Relaxed surfaces of CoVB2O6 (R-3)

Miller indices refer to the conventional cell with roughly a = 4.6 Å, c = 14.4 Å. A slab's termination, or an adsorbate's site, needn't be the most stable one. Unless it was free, the lattice is the bulk crystal's, which may come from another functional.

A (01-12) slab (12 B, 6 Co, 36 O and 6 V atoms, net moment 12 μB), relaxed in r2SCAN:
60
Lattice="4.6066 5.4739 0 -4.672 5.4739 0 0 0 27.0842" pbc="T T F"
O -3.457 4.5 7.326
O 1.182 4.499 7.326
B -0.144 4.545 7.669
B -0.177 10.02 7.669
O -0.947 5.657 7.841
O 3.692 5.657 7.841
O -0.818 3.383 8.007
O -0.851 8.857 8.008
V -2.302 4.414 8.699
V 2.337 4.414 8.7
Co -0.031 1.711 8.853
Co -0.064 7.185 8.854
O 1.697 2.666 9.455
O 1.664 8.14 9.455
O -3.793 5.387 9.629
O 0.847 5.387 9.629
O -1.348 4.802 10.416
O 3.292 4.802 10.417
O -0.941 2.091 10.628
B 0.022 4.797 10.55
B -2.357 7.589 10.566
O -0.973 7.565 10.628
B 2.282 7.589 10.566
B -0.011 10.271 10.55
O 0.606 4.169 11.638
O -3.078 7.042 11.595
O 1.561 7.043 11.595
O 0.573 9.643 11.638
V 0.004 2.487 12.292
Co -2.331 5.224 12.291
Co 2.308 5.224 12.291
V -0.028 7.962 12.291
O -0.597 0.806 12.946
O -0.63 6.28 12.945
O -1.585 3.406 12.988
O -1.618 8.88 12.988
B -0.013 0.177 14.033
B -2.306 2.86 14.017
O 0.949 2.883 13.955
B 2.333 2.859 14.017
B -0.046 5.652 14.033
O 0.917 8.358 13.955
O -3.315 5.647 14.167
O 1.324 5.647 14.167
O -0.871 5.062 14.954
O 3.769 5.061 14.954
O -1.688 2.309 15.128
O -1.721 7.782 15.128
Co 0.04 3.264 15.729
Co 0.007 8.738 15.729
V -2.36 6.035 15.884
V 2.279 6.034 15.884
O 0.828 1.593 16.576
O 0.794 7.066 16.576
O -3.715 4.792 16.742
O 0.924 4.792 16.743
B 0.154 0.43 16.914
B 0.12 5.903 16.914
O -1.206 5.949 17.257
O 3.434 5.95 17.257

A (01-12) slab with H added as an adsorbate (12 B, 6 Co, 1 H, 36 O and 6 V atoms, net moment 11 μB), relaxed in r2SCAN with the first 16 atoms held:
61
Lattice="4.6066 5.4739 0 -4.672 5.4739 0 0 0 27.0842" pbc="T T F"
O -3.457 4.5 7.326
O 1.182 4.499 7.326
B -0.144 4.545 7.669
B -0.177 10.02 7.669
O -0.947 5.657 7.841
O 3.692 5.657 7.841
O -0.818 3.383 8.007
O -0.851 8.857 8.008
V -2.302 4.414 8.699
V 2.337 4.414 8.7
Co -0.031 1.711 8.853
Co -0.064 7.185 8.854
O 1.697 2.666 9.455
O 1.664 8.14 9.455
O -3.793 5.387 9.629
O 0.847 5.387 9.629
O -1.347 4.804 10.422
O 3.291 4.808 10.42
O -0.938 2.098 10.629
B 0.022 4.8 10.554
B -2.355 7.596 10.57
O -0.972 7.575 10.631
B 2.285 7.594 10.568
B -0.012 10.278 10.553
O 0.609 4.174 11.643
O -3.078 7.051 11.6
O 1.563 7.053 11.597
O 0.573 9.655 11.644
V 0.006 2.49 12.296
Co -2.329 5.235 12.297
Co 2.311 5.233 12.288
V -0.023 7.976 12.297
O -0.606 0.81 12.948
O -0.618 6.295 12.945
O -1.578 3.412 12.993
O -1.616 8.894 13
B -0.016 0.185 14.036
B -2.294 2.869 14.027
O 0.953 2.889 13.981
B 2.339 2.882 14.037
B -0.01 5.666 14.02
O 0.93 8.364 13.968
O -3.327 5.645 14.162
O 1.355 5.673 14.159
O -0.817 5.061 14.934
O 3.775 5.091 14.982
O -1.667 2.331 15.146
O -1.714 7.818 15.153
Co 0.003 3.33 15.716
Co 0.025 8.724 15.744
V -2.294 6.002 15.835
V 2.296 6.022 15.885
O 0.82 7.059 16.589
O -3.73 4.79 16.788
O 0.948 4.783 16.757
O 0.846 1.658 16.896
B 0.129 5.905 16.959
B 0.14 0.353 17.081
O -1.163 5.942 17.343
O 3.437 5.914 17.346
H 1.265 2.037 17.681

A (01-12) slab with H added as an adsorbate (12 B, 6 Co, 1 H, 36 O and 6 V atoms, net moment 14.8 μB), relaxed in r2SCAN with the first 16 atoms held:
61
Lattice="4.6066 5.4739 0 -4.672 5.4739 0 0 0 27.0842" pbc="T T F"
O -3.457 4.5 7.326
O 1.182 4.499 7.326
B -0.144 4.545 7.669
B -0.177 10.02 7.669
O -0.947 5.657 7.841
O 3.692 5.657 7.841
O -0.818 3.383 8.007
O -0.851 8.857 8.008
V -2.302 4.414 8.699
V 2.337 4.414 8.7
Co -0.031 1.711 8.853
Co -0.064 7.185 8.854
O 1.697 2.666 9.455
O 1.664 8.14 9.455
O -3.793 5.387 9.629
O 0.847 5.387 9.629
O -1.343 4.801 10.429
O 3.293 4.801 10.423
O -0.941 2.087 10.628
B 0.027 4.798 10.554
B -2.359 7.592 10.567
O -0.976 7.566 10.631
B 2.283 7.588 10.565
B -0.008 10.268 10.55
O 0.612 4.175 11.647
O 1.561 7.045 11.596
O -3.075 7.055 11.605
O 0.581 9.633 11.631
V 0.006 2.492 12.293
Co -2.305 5.21 12.276
Co 2.32 5.233 12.289
V -0.029 7.962 12.291
O -0.6 0.784 12.978
O -1.579 3.375 13.019
O -0.582 6.282 12.963
O -1.59 8.943 13.043
B 0.074 0.234 14.032
O 0.953 2.885 13.954
B 2.329 2.901 14.038
B 0.001 5.633 14.048
O 0.903 8.347 13.959
B -2.319 2.869 14.058
O -3.252 5.603 14.081
O 1.382 5.65 14.209
O -0.809 5.045 14.952
O -1.783 2.37 15.225
O 3.951 5.283 15.162
O -1.738 7.856 15.17
Co 0.027 3.197 15.743
Co 0 8.529 15.706
V -2.338 6.039 15.843
V 2.099 6.066 15.989
O 0.716 1.431 16.429
B -0.103 0.289 16.51
O 0.638 6.958 16.735
O -3.876 4.573 16.84
O 0.881 4.699 16.804
B -0.019 5.731 17.045
O 3.302 5.928 17.255
O -1.305 5.683 17.408
H -3.563 4.496 17.75

A (01-12) slab with H added as an adsorbate (12 B, 6 Co, 1 H, 36 O and 6 V atoms, net moment 15 μB), relaxed in r2SCAN with the first 16 atoms held:
61
Lattice="4.6066 5.4739 0 -4.672 5.4739 0 0 0 27.0842" pbc="T T F"
O -3.457 4.5 7.326
O 1.182 4.499 7.326
B -0.144 4.545 7.669
B -0.177 10.02 7.669
O -0.947 5.657 7.841
O 3.692 5.657 7.841
O -0.818 3.383 8.007
O -0.851 8.857 8.008
V -2.302 4.414 8.699
V 2.337 4.414 8.7
Co -0.031 1.711 8.853
Co -0.064 7.185 8.854
O 1.697 2.666 9.455
O 1.664 8.14 9.455
O -3.793 5.387 9.629
O 0.847 5.387 9.629
O -1.347 4.797 10.42
O 3.293 4.799 10.419
O -0.941 2.094 10.629
B 0.025 4.791 10.551
B -2.357 7.589 10.568
O -0.974 7.562 10.632
B 2.284 7.592 10.566
B -0.008 10.269 10.55
O 0.61 4.16 11.633
O -3.083 7.042 11.593
O 1.564 7.055 11.599
O 0.579 9.64 11.636
V 0.008 2.482 12.301
Co -2.323 5.21 12.278
Co 2.314 5.218 12.277
V -0.02 7.965 12.297
O -0.606 0.802 12.945
O -0.633 6.26 12.957
O -1.602 8.876 13.002
O -1.539 3.444 13.076
B -0.036 0.143 14.021
O 0.963 2.839 13.955
B 0.033 5.739 14.035
O 0.937 8.326 13.961
B -2.285 2.85 14.069
B 2.35 2.887 14.05
O -3.327 5.577 14.118
O 1.381 5.636 14.102
O 3.778 5.064 14.973
O -0.727 5.352 15.148
O -1.686 2.304 15.191
O -1.753 7.869 15.201
Co 0.125 3.046 15.745
Co 0.028 8.664 15.748
V -2.535 6.061 15.813
V 2.277 5.953 15.932
O 0.708 6.88 16.447
B -0.011 5.633 16.485
O 0.979 4.606 16.594
O 0.757 1.508 16.807
O -3.801 4.673 16.851
B 0.1 0.305 17.054
O -1.193 5.633 17.348
O 3.359 5.833 17.341
H -1.103 6.09 18.188

A (01-12) slab (12 B, 6 Co, 36 O and 6 V atoms, net moment 12 μB), relaxed in r2SCAN with the first 16 atoms held:
60
Lattice="4.6066 5.4739 0 -4.672 5.4739 0 0 0 27.0842" pbc="T T F"
O -3.457 4.5 7.326
O 1.182 4.499 7.326
B -0.144 4.545 7.669
B -0.177 10.02 7.669
O -0.947 5.657 7.841
O 3.692 5.657 7.841
O -0.818 3.383 8.007
O -0.851 8.857 8.008
V -2.302 4.414 8.699
V 2.337 4.414 8.7
Co -0.031 1.711 8.853
Co -0.064 7.185 8.854
O 1.697 2.666 9.455
O 1.664 8.14 9.455
O -3.793 5.387 9.629
O 0.847 5.387 9.629
O -1.348 4.797 10.416
O 3.295 4.799 10.422
B 0.023 4.79 10.549
O -0.941 2.088 10.627
B -2.359 7.589 10.568
O -0.974 7.568 10.631
B 2.284 7.59 10.564
B -0.007 10.273 10.553
O 0.609 4.154 11.628
O -3.08 7.038 11.593
O 1.569 7.053 11.599
O 0.579 9.65 11.643
V 0.001 2.48 12.298
Co -2.331 5.22 12.297
Co 2.326 5.211 12.28
V -0.022 7.967 12.288
O -0.633 6.258 12.921
O -0.573 0.8 12.962
O -1.615 8.854 13.009
O -1.558 3.441 13.058
O 0.937 2.859 13.948
O 0.919 8.346 13.945
B 2.321 2.858 14.042
B 0.023 5.716 13.993
B -0.009 0.165 14.061
B -2.302 2.855 14.055
O 1.375 5.635 14.081
O -3.304 5.629 14.213
O 3.768 5.056 14.971
O -0.744 5.294 15.077
O -1.706 2.303 15.174
O -1.798 7.82 15.196
Co 0.072 3.104 15.723
Co -0.012 8.67 15.723
V 2.23 5.954 15.914
V -2.497 6.055 15.976
B -0.075 5.671 16.448
O 0.682 6.901 16.364
O 0.907 4.64 16.616
O 0.725 1.512 16.718
O -3.799 4.711 16.799
B 0.049 0.318 17.001
O -1.29 5.828 17.207
O 3.333 5.837 17.323
